Relaxed structures: InAs/In0.3125Al0.6875As on InP(001)

Each layer is strained to the substrate's lattice, and an alloy is one quasirandom cell.

A superlattice of the two layers (Al15As48In33), relaxed in r2SCAN:
96
Lattice="8.3226 0 0 0 8.3226 0 0 0 36.021" pbc="T T T"
In 0.022 8.299 0.818
In 0.023 4.184 0.86
In 4.14 4.185 0.875
In 4.14 8.299 0.865
As 6.247 4.164 2.409
As 2.068 8.304 2.439
As 6.255 8.32 2.391
As 2.077 4.179 2.458
In 2.077 2.076 3.992
In 6.246 2.076 3.974
In 2.076 6.246 4.028
In 6.245 6.246 3.983
As 4.166 2.078 5.555
As 8.318 2.079 5.56
As 4.173 6.244 5.57
As 8.31 6.243 5.576
In 4.165 0.003 7.136
In 8.318 0.003 7.137
In 4.165 4.157 7.134
In 8.318 4.157 7.137
As 2.08 0 8.704
As 6.242 0.001 8.71
As 2.08 4.16 8.706
As 6.242 4.159 8.712
In 2.077 2.077 10.278
In 6.245 2.077 10.28
In 2.077 6.244 10.279
In 6.245 6.244 10.28
As 4.162 2.076 11.842
As 4.162 6.246 11.847
As 8.321 2.069 11.857
As 8.322 6.251 11.861
In 4.165 0.003 13.42
In 4.165 4.158 13.404
In 8.318 4.157 13.415
In 8.318 0.002 13.454
As 2.1 0.011 15.007
As 6.221 0.004 15.025
As 2.085 4.149 14.966
As 6.236 4.156 14.986
In 2.106 6.223 16.533
In 2.107 2.099 16.576
In 6.213 2.099 16.589
In 6.213 6.223 16.574
As 0.006 2.081 18.112
As 0.02 6.241 18.074
As 4.153 2.187 18.213
As 4.136 6.135 18.174
In 4.132 8.308 19.646
In 0.028 4.177 19.655
Al 4.135 4.179 19.659
In 0.031 8.307 19.65
As 6.145 4.258 21.074
As 2.178 4.16 21.188
As 6.242 8.232 21.162
As 2.083 0.005 21.276
Al 6.227 6.226 22.538
Al 2.097 2.097 22.59
In 6.227 2.104 22.572
Al 2.097 6.228 22.576
As 4.183 6.241 23.932
As 8.303 6.228 23.907
As 0.093 2.089 24.029
As 4.067 2.082 24.055
Al 4.166 4.194 25.326
Al 8.317 4.191 25.322
Al 4.166 8.29 25.329
Al 8.317 8.289 25.325
As 2.08 4.273 26.627
As 6.229 0 26.718
As 6.241 4.161 26.694
As 2.09 8.214 26.652
In 2.101 2.096 28.085
Al 6.225 2.096 28.088
Al 2.096 6.228 28.081
Al 6.225 6.227 28.076
As 0.008 6.24 29.372
As 8.223 2.08 29.493
As 4.151 6.144 29.457
As 4.264 2.179 29.576
In 0.005 4.2 31
Al 4.164 4.199 30.986
In 0.006 8.281 30.997
In 4.16 8.286 30.986
As 6.14 4.285 32.44
As 2.186 4.166 32.488
As 6.241 8.208 32.538
As 2.087 0 32.584
Al 2.102 2.103 33.889
In 6.225 2.109 33.902
Al 2.101 6.224 33.893
Al 6.224 6.221 33.932
As 0.011 6.218 35.229
As 0.108 2.102 35.31
As 4.153 6.238 35.273
As 4.054 2.085 35.354
